Relaxed point defects in Cd2SiS4 (I-42m)

Each is one defect in a periodic cell, named by the atoms that it adds and removes. Nearby atoms may have rearranged, and its site needn't be the most stable one. Unless it was free, the lattice is the bulk crystal's, which may come from another functional.

P in place of one S atom (Cd16PS31Si8, charge +3), loosely relaxed in r2SCAN+rVV10:
56
Lattice="-11.8567 0 0 0 -11.8567 0 -5.9284 -5.9284 9.6436" pbc="T T T"
Si -5.937 -5.933 0.021
Si -5.96 -11.842 0.069
Si -0.103 -6.22 0.164
P -11.722 -9.663 0.375
S -10.469 -4.899 0.881
S -1.158 -1.187 0.917
S -4.593 -10.493 0.98
S -7.275 -7.283 0.969
S -4.621 -4.562 0.972
S -7.298 -1.312 1.074
S -1.562 -7.224 1.273
Cd -11.744 -3.065 2.114
Cd -2.949 -11.846 2.305
Cd -5.861 -8.819 2.361
Cd -5.924 -2.976 2.406
Cd -8.775 -5.947 2.453
Cd -3.166 -5.77 2.598
Cd -8.36 -12.085 3.035
Cd -12.082 -8.55 2.974
S -10.263 -13.551 3.681
S -13.37 -4.237 3.685
S -4.222 -13.476 3.755
S -13.557 -10.318 3.92
S -4.35 -7.558 3.927
S -7.54 -4.298 3.893
S -7.398 -10.066 3.968
S -10.093 -7.487 3.962
Si -14.704 -2.939 4.688
Si -8.975 -2.994 4.762
Si -3.029 -8.922 4.861
Si -8.82 -8.867 4.973
S -4.166 -4.341 5.625
S -7.688 -13.41 5.707
S -13.372 -13.583 5.8
S -10.214 -10.204 5.849
S -13.425 -7.638 5.763
S -10.333 -4.243 5.805
S -4.339 -10.246 5.886
S -7.53 -7.553 6.061
Cd -5.888 -14.797 6.672
Cd -14.378 -11.627 6.821
Cd -9.259 -6.061 7.045
Cd -14.617 -5.862 7.056
Cd -9.009 -11.869 7.282
Cd -11.833 -8.898 7.324
Cd -11.859 -14.837 7.394
Cd -5.867 -8.935 7.408
S -7.224 -16.329 8.495
S -7.088 -10.853 8.526
S -16.255 -7.159 8.554
S -13.24 -16.457 8.719
S -10.514 -13.211 8.731
S -13.213 -10.513 8.687
S -10.542 -7.281 8.771
S -16.66 -13.957 9.017
Si -5.832 -5.922 9.371

P in place of one S atom (Cd32PS63Si16, charge -1), relaxed in r2SCAN+rVV10:
112
Lattice="0 -11.8567 -9.6436 -11.8567 0 -9.6436 11.8567 0 -9.6436" pbc="T T T"
Cd -2.913 -11.849 -26.492
S -1.615 -10.158 -25.14
S -4.264 -10.209 -23.108
S 1.646 -10.211 -23.093
S -1.633 -7.544 -23.092
Cd -2.956 -11.85 -21.695
Cd 2.975 -11.847 -21.71
Cd -5.903 -8.888 -21.706
Cd 0.009 -8.882 -21.71
Cd 5.926 -8.9 -21.7
Cd -2.973 -5.935 -21.678
Cd 2.956 -5.93 -21.699
S -7.178 -10.559 -20.32
S -1.311 -10.523 -20.285
S 4.608 -10.537 -20.275
S -4.608 -7.253 -20.263
S 1.318 -7.248 -20.275
S -1.343 -4.617 -20.261
Si -11.834 -11.835 -19.26
Si 0.011 -11.847 -19.276
Si -5.934 -5.932 -19.252
Si -0.009 -5.934 -19.256
Si 5.922 -5.935 -19.283
P -10.388 -10.39 -18.549
S -4.575 -10.517 -18.271
S 1.332 -10.526 -18.257
S -1.332 -7.268 -18.256
S 4.601 -7.257 -18.265
S -4.606 -4.604 -18.251
S -1.344 -1.339 -18.279
S 7.244 -10.549 -18.241
S -7.256 -7.254 -18.243
S 1.306 -4.614 -18.24
Cd -9.004 -11.732 -17.017
Cd -11.728 -9.002 -17.019
Cd -2.96 -11.85 -16.856
Cd 5.931 -8.894 -16.852
Cd 2.963 -5.927 -16.853
Cd 0.003 -2.912 -16.854
Cd -5.948 -8.926 -16.839
Cd 0 -8.895 -16.84
Cd -8.924 -5.945 -16.834
Cd -2.956 -5.923 -16.845
Cd -5.924 -2.955 -16.842
S -4.282 -7.576 -15.46
S 7.563 -7.55 -15.451
S -7.577 -4.278 -15.456
S 4.306 -4.296 -15.451
S 1.697 -1.618 -15.497
S -7.573 -10.247 -15.437
S -1.63 -10.228 -15.434
S 4.289 -10.216 -15.439
S -10.247 -7.57 -15.435
S 1.642 -7.57 -15.438
S -1.629 -4.282 -15.446
S -4.284 -1.626 -15.443
Si -8.887 -8.887 -14.474
Si 8.914 -8.875 -14.471
Si 8.882 -2.976 -14.468
Si 2.98 -2.945 -14.472
Si -2.965 -8.899 -14.438
Si 2.961 -8.897 -14.424
Si -8.901 -2.962 -14.434
Si -2.961 -2.959 -14.447
S -4.318 -10.236 -13.483
S -10.238 -4.318 -13.483
S 1.646 -4.267 -13.467
S -1.625 -1.625 -13.464
S 4.311 -1.634 -13.451
S 1.643 -10.216 -13.415
S -7.564 -7.563 -13.448
S -1.636 -7.6 -13.411
S 4.298 -7.56 -13.446
S -4.284 -4.282 -13.434
S 7.561 -4.297 -13.448
S -7.605 -1.633 -13.405
Cd 2.967 -5.905 -12.062
Cd 0.007 -2.956 -12.053
Cd 11.831 -3 -12.068
Cd 8.855 -0.025 -12.069
Cd -2.948 -5.93 -12.034
Cd 5.921 -2.971 -12.037
Cd -5.933 -2.944 -12.034
Cd -0.01 -8.952 -11.94
Cd -8.956 -0.005 -11.928
S -1.404 -10.589 -10.652
S 1.297 -7.182 -10.68
S -4.607 -7.261 -10.641
S -7.261 -4.607 -10.64
S -1.346 -4.554 -10.627
S 4.603 -4.607 -10.622
S -10.589 -1.408 -10.648
S -4.554 -1.346 -10.626
S 1.334 -1.312 -10.643
S 7.239 -1.341 -10.62
Si -0.015 -5.887 -9.63
Si -5.885 -0.015 -9.627
Si 5.923 -0.007 -9.613
S -1.301 -7.229 -8.618
S -4.608 -4.609 -8.64
S 1.339 -4.578 -8.629
S -7.226 -1.301 -8.614
S -1.311 -1.313 -8.62
S 4.59 -1.332 -8.612
Cd -2.961 -5.943 -7.248
Cd -5.942 -2.964 -7.245
Cd 0.009 -2.963 -7.212
Cd 2.963 -0.001 -7.195
S -1.65 -4.295 -5.832
S -4.294 -1.651 -5.831
S 1.627 -1.629 -5.788
S -1.655 -1.655 -3.824

P in place of one S atom (Cd32PS63Si16, charge +1), relaxed in r2SCAN+rVV10:
112
Lattice="0 -11.8567 -9.6436 -11.8567 0 -9.6436 11.8567 0 -9.6436" pbc="T T T"
P 0.864 -10.992 -27.435
S -1.692 -10.127 -24.939
Si 2.936 -8.919 -24.126
S 1.631 -10.227 -23.078
S -4.365 -10.174 -23.036
S -1.693 -7.483 -23.027
Cd -2.974 -11.828 -21.715
Cd -0.031 -8.873 -21.719
Cd -6.019 -8.911 -21.596
Cd -2.981 -5.856 -21.589
S 4.656 -10.554 -20.341
S -1.335 -10.518 -20.297
S -4.619 -7.268 -20.265
S 1.298 -7.196 -20.346
S -7.382 -10.561 -20.229
S -1.324 -4.486 -20.23
Si 0 -11.852 -19.311
Si 5.991 -11.835 -19.298
Si -5.944 -5.944 -19.27
Si 0.02 -5.863 -19.299
S -4.661 -10.563 -18.303
S 1.336 -10.518 -18.324
S 7.301 -10.449 -18.33
S -7.278 -7.281 -18.291
S 4.595 -7.261 -18.325
S -1.287 -7.197 -18.289
S -4.598 -4.601 -18.315
S 1.408 -4.555 -18.332
S -0.708 -0.708 -17.747
Cd 2.972 -11.837 -16.913
Cd -5.957 -8.916 -16.889
Cd 0.021 -8.882 -16.912
Cd 5.934 -8.862 -16.885
Cd -2.975 -5.925 -16.904
Cd 2.993 -5.924 -16.885
Cd 8.846 -5.947 -16.876
Cd 5.911 -3.01 -16.875
Cd 11.741 -8.836 -16.827
Cd 3.019 -0.117 -16.831
Cd 8.795 -11.663 -16.726
Cd 0.195 -3.062 -16.727
S -7.589 -10.247 -15.48
S -1.669 -10.192 -15.545
S 4.305 -10.209 -15.495
S -10.25 -7.584 -15.475
S -4.334 -7.537 -15.518
S 1.645 -7.548 -15.491
S -7.543 -4.33 -15.521
S -1.631 -4.267 -15.51
S -4.27 -1.63 -15.509
S 7.493 -7.509 -15.413
S 4.344 -4.36 -15.416
S 1.726 -1.689 -15.293
Si -2.995 -8.869 -14.543
Si 2.973 -8.882 -14.498
Si -2.934 -2.933 -14.486
Si 8.807 -8.803 -14.354
Si 3.051 -3.048 -14.353
S -4.347 -10.19 -13.56
S -1.678 -7.518 -13.553
S -10.191 -4.346 -13.56
S -7.52 -1.678 -13.553
S 1.63 -10.228 -13.544
S -7.57 -7.57 -13.535
S -4.281 -4.282 -13.54
S 7.571 -4.286 -13.45
S -1.622 -1.622 -13.458
S 4.278 -7.579 -13.44
S 1.684 -4.365 -13.39
S 4.373 -1.694 -13.382
Cd -0.004 -8.824 -12.223
Cd -5.95 -8.868 -12.098
Cd -8.866 -5.949 -12.099
Cd -2.996 -5.907 -12.092
Cd -5.907 -2.999 -12.094
Cd 0.029 -2.976 -12.07
Cd 2.986 -0.031 -12.073
Cd 2.95 -6.019 -11.95
Cd 6 -2.985 -11.944
S -1.364 -10.549 -10.867
S -10.552 -1.362 -10.866
S -4.609 -7.251 -10.693
S -7.254 -4.605 -10.692
S -1.309 -4.648 -10.699
S -4.651 -1.306 -10.703
S 1.333 -1.33 -10.655
S 1.293 -7.38 -10.588
S 4.585 -4.616 -10.614
S 7.366 -1.321 -10.589
Si 0.066 -11.788 -10.018
Si -0.036 -5.988 -9.651
Si -5.934 -5.931 -9.679
Si -5.99 -0.033 -9.653
S -1.414 -7.286 -8.671
S 1.292 -4.663 -8.655
S -4.609 -4.608 -8.673
S -7.285 -1.413 -8.671
S -1.331 -1.329 -8.675
S 4.659 -1.287 -8.644
Cd -0.019 -2.983 -7.277
Cd 5.933 -2.977 -7.263
Cd -2.986 -0.019 -7.278
Cd 2.942 -5.961 -7.246
S -1.655 -4.314 -5.864
S -4.318 -1.65 -5.86
S 1.659 -1.665 -5.898
Si -2.985 -2.982 -4.874
Si 2.984 -2.992 -4.9
S -1.634 -1.634 -3.941
Cd -0.046 -3.065 -2.606
Cd -3.065 -0.047 -2.609
Cd 3.034 -0.005 -2.576

P in place of one S atom (Cd32PS63Si16, atomic moments summing to 0.5 μB), relaxed in r2SCAN+rVV10:
112
Lattice="0 -11.8567 -9.6436 -11.8567 0 -9.6436 11.8567 0 -9.6436" pbc="T T T"
Cd -2.952 -11.843 -26.516
S -1.644 -10.186 -25.12
S -4.293 -10.219 -23.104
S 1.638 -10.218 -23.116
S -1.639 -7.558 -23.105
Cd -2.951 -11.851 -21.712
Cd 2.964 -11.852 -21.711
Cd -5.932 -8.903 -21.69
Cd 0.006 -8.891 -21.711
Cd -2.972 -5.937 -21.695
Cd 2.96 -5.934 -21.703
S -7.262 -10.553 -20.287
S -1.321 -10.526 -20.296
S 4.6 -10.532 -20.294
S -4.608 -7.262 -20.285
S 1.324 -7.257 -20.29
S -1.331 -4.607 -20.295
Si 0.002 -11.853 -19.291
Si -5.934 -5.934 -19.284
Si -0.003 -5.932 -19.289
S -4.605 -10.535 -18.285
S 1.327 -10.53 -18.282
S 7.252 -10.536 -18.284
S -7.258 -7.261 -18.278
S -1.326 -7.258 -18.282
S 4.602 -7.256 -18.283
S -4.603 -4.605 -18.288
S 1.322 -4.605 -18.285
S -1.352 -1.359 -18.295
P -10.602 -10.604 -18.092
Cd 2.964 -11.856 -16.876
Cd -5.93 -8.897 -16.868
Cd -0.002 -8.894 -16.875
Cd 5.927 -8.896 -16.878
Cd -8.894 -5.927 -16.87
Cd -2.96 -5.922 -16.879
Cd 2.963 -5.927 -16.878
Cd 8.87 -5.914 -16.865
Cd 0.011 -2.959 -16.868
Cd 5.938 -2.988 -16.863
S -1.639 -10.219 -15.465
S 4.289 -10.219 -15.464
S -4.288 -7.56 -15.476
S 1.637 -7.565 -15.469
S 7.552 -7.559 -15.463
S -7.559 -4.288 -15.473
S -1.633 -4.288 -15.468
S 4.298 -4.309 -15.456
S -4.284 -1.632 -15.475
S 1.67 -1.647 -15.478
S -7.536 -10.215 -15.425
S -10.214 -7.535 -15.431
Si -8.884 -8.883 -14.456
Si -2.969 -8.89 -14.47
Si 2.961 -8.892 -14.465
Si 8.884 -8.881 -14.46
Si -2.96 -2.959 -14.47
Si 2.975 -2.975 -14.458
S -4.304 -10.216 -13.48
S 1.639 -10.219 -13.456
S -7.555 -7.555 -13.455
S -1.643 -7.56 -13.468
S -10.213 -4.305 -13.481
S -4.289 -4.288 -13.472
S 1.64 -4.298 -13.458
S 7.569 -4.29 -13.459
S -7.558 -1.643 -13.47
S -1.628 -1.628 -13.48
S 4.298 -1.642 -13.459
S 4.283 -7.575 -13.445
Cd -5.933 -8.894 -12.059
Cd -0.018 -8.892 -12.07
Cd -2.973 -5.926 -12.059
Cd -5.925 -2.969 -12.058
Cd 5.924 -2.971 -12.051
Cd 0.009 -2.946 -12.071
Cd 8.861 -0.012 -12.085
Cd 2.952 -5.938 -12.043
S -1.347 -10.547 -10.689
S -4.607 -7.256 -10.651
S -7.258 -4.606 -10.655
S -1.32 -4.589 -10.679
S -10.549 -1.346 -10.687
S -4.59 -1.321 -10.669
S 1.301 -7.262 -10.636
S 4.596 -4.609 -10.645
S 1.331 -1.321 -10.649
S 7.249 -1.331 -10.646
Si 11.815 -0.04 -9.688
Si -5.932 -5.93 -9.649
Si -0.02 -5.914 -9.644
Si -5.918 -0.017 -9.644
Si 5.924 -0.002 -9.646
S -1.366 -7.228 -8.654
S -4.601 -4.6 -8.654
S -7.226 -1.365 -8.652
S 1.324 -4.604 -8.643
S -1.323 -1.324 -8.643
S 4.601 -1.328 -8.638
Cd -0.009 -8.808 -7.25
Cd -0.003 -2.964 -7.235
Cd 5.934 -2.961 -7.235
Cd -8.808 -0.008 -7.245
Cd -2.961 -0.001 -7.234
S -1.64 -4.292 -5.825
S -4.292 -1.641 -5.829
S 1.639 -1.64 -5.828
Si -2.965 -2.964 -4.824
Si 2.967 -2.967 -4.828
S -1.64 -1.64 -3.825
Cd -0.009 -2.993 -2.443
Cd 2.964 -0.019 -2.429

P in place of one S atom (Cd32PS63Si16, charge +2, atomic moments summing to 0.6 μB), relaxed in r2SCAN+rVV10:
112
Lattice="0 -11.8567 -9.6436 -11.8567 0 -9.6436 11.8567 0 -9.6436" pbc="T T T"
P 0.785 -11.065 -27.352
S -1.686 -10.183 -24.913
Si 2.953 -8.895 -24.083
Si -3.039 -8.819 -23.975
S 1.643 -10.208 -23.064
S -4.35 -10.191 -23.023
S -1.669 -7.503 -23.028
Cd -2.991 -11.853 -21.659
Cd -0.02 -8.874 -21.665
Cd -6.02 -8.904 -21.607
Cd -2.97 -5.853 -21.605
S -1.345 -10.52 -20.28
S 4.667 -10.537 -20.315
S -4.611 -7.261 -20.286
S 1.311 -7.184 -20.317
S -7.394 -10.554 -20.242
S -1.321 -4.477 -20.239
Si -0.008 -11.855 -19.297
Si 6.001 -11.834 -19.294
Si 0.015 -5.851 -19.294
S -4.675 -10.567 -18.303
S 1.332 -10.518 -18.323
S 7.318 -10.446 -18.327
S -7.278 -7.271 -18.33
S 4.595 -7.255 -18.312
S -1.295 -7.187 -18.296
S -4.599 -4.595 -18.328
S 1.403 -4.536 -18.325
S -0.736 -0.729 -17.728
Cd 2.973 -11.838 -16.923
Cd -5.921 -8.865 -16.928
Cd 0.013 -8.878 -16.921
Cd 5.929 -8.857 -16.883
Cd -2.993 -5.933 -16.919
Cd 2.992 -5.926 -16.878
Cd 8.844 -5.938 -16.877
Cd 5.914 -3.004 -16.874
Cd 8.689 -11.657 -16.651
Cd 11.687 -8.732 -16.659
Cd 0.191 -3.161 -16.653
Cd 3.116 -0.167 -16.659
S -1.684 -10.187 -15.559
S -7.573 -10.179 -15.496
S 4.302 -10.211 -15.498
S -10.191 -7.56 -15.488
S -4.343 -7.521 -15.502
S 1.633 -7.546 -15.492
S -7.532 -4.333 -15.503
S -1.671 -4.291 -15.49
S -4.297 -1.665 -15.49
S 7.524 -7.535 -15.417
S 4.312 -4.324 -15.419
S 1.663 -1.679 -15.269
Si -3 -8.868 -14.55
Si 2.963 -8.886 -14.508
Si -2.959 -2.953 -14.451
Si 3.03 -3.031 -14.333
S -4.348 -10.184 -13.554
S 1.612 -10.239 -13.565
S -1.682 -7.524 -13.554
S -10.192 -4.339 -13.552
S -7.532 -1.674 -13.554
S -7.558 -7.552 -13.503
S -4.305 -4.3 -13.514
S 4.264 -7.585 -13.443
S 1.659 -4.343 -13.379
S 7.577 -4.273 -13.443
S 4.347 -1.661 -13.387
S -1.649 -1.644 -13.423
Cd 3.03 -11.848 -12.24
Cd 0.003 -8.82 -12.244
Cd -5.93 -8.861 -12.079
Cd -8.868 -5.924 -12.079
Cd -3.001 -5.928 -12.091
Cd -5.936 -2.996 -12.092
Cd 2.948 -6.012 -11.962
Cd -0.003 -2.987 -12.014
Cd 5.997 -2.962 -11.963
Cd 2.98 -0.013 -12.02
S -1.355 -10.534 -10.835
S -10.541 -1.349 -10.831
S -4.606 -7.251 -10.664
S -1.333 -4.677 -10.666
S -7.262 -4.595 -10.663
S -4.686 -1.323 -10.669
S 1.294 -7.386 -10.601
S 4.588 -4.601 -10.64
S 1.325 -1.333 -10.639
S 7.373 -1.312 -10.6
Si 0.046 -11.804 -10.005
Si -5.935 -5.925 -9.664
Si 5.918 -5.931 -9.658
Si -0.034 -6.01 -9.645
Si -6.017 -0.025 -9.645
S -1.406 -7.322 -8.657
S 1.282 -4.67 -8.659
S -4.607 -4.598 -8.666
S -7.327 -1.399 -8.656
S -1.347 -1.339 -8.682
S 4.667 -1.288 -8.651
Cd 2.984 -5.917 -7.283
Cd -0.03 -2.984 -7.283
Cd 5.92 -2.99 -7.277
Cd -2.992 -0.024 -7.283
S -1.655 -4.31 -5.854
S 1.66 -1.672 -5.914
S -4.32 -1.643 -5.849
Si -2.981 -2.973 -4.868
Si 2.979 -2.99 -4.906
S -1.626 -1.62 -3.931
Cd -0.04 -3.056 -2.607
Cd -3.062 -0.032 -2.61
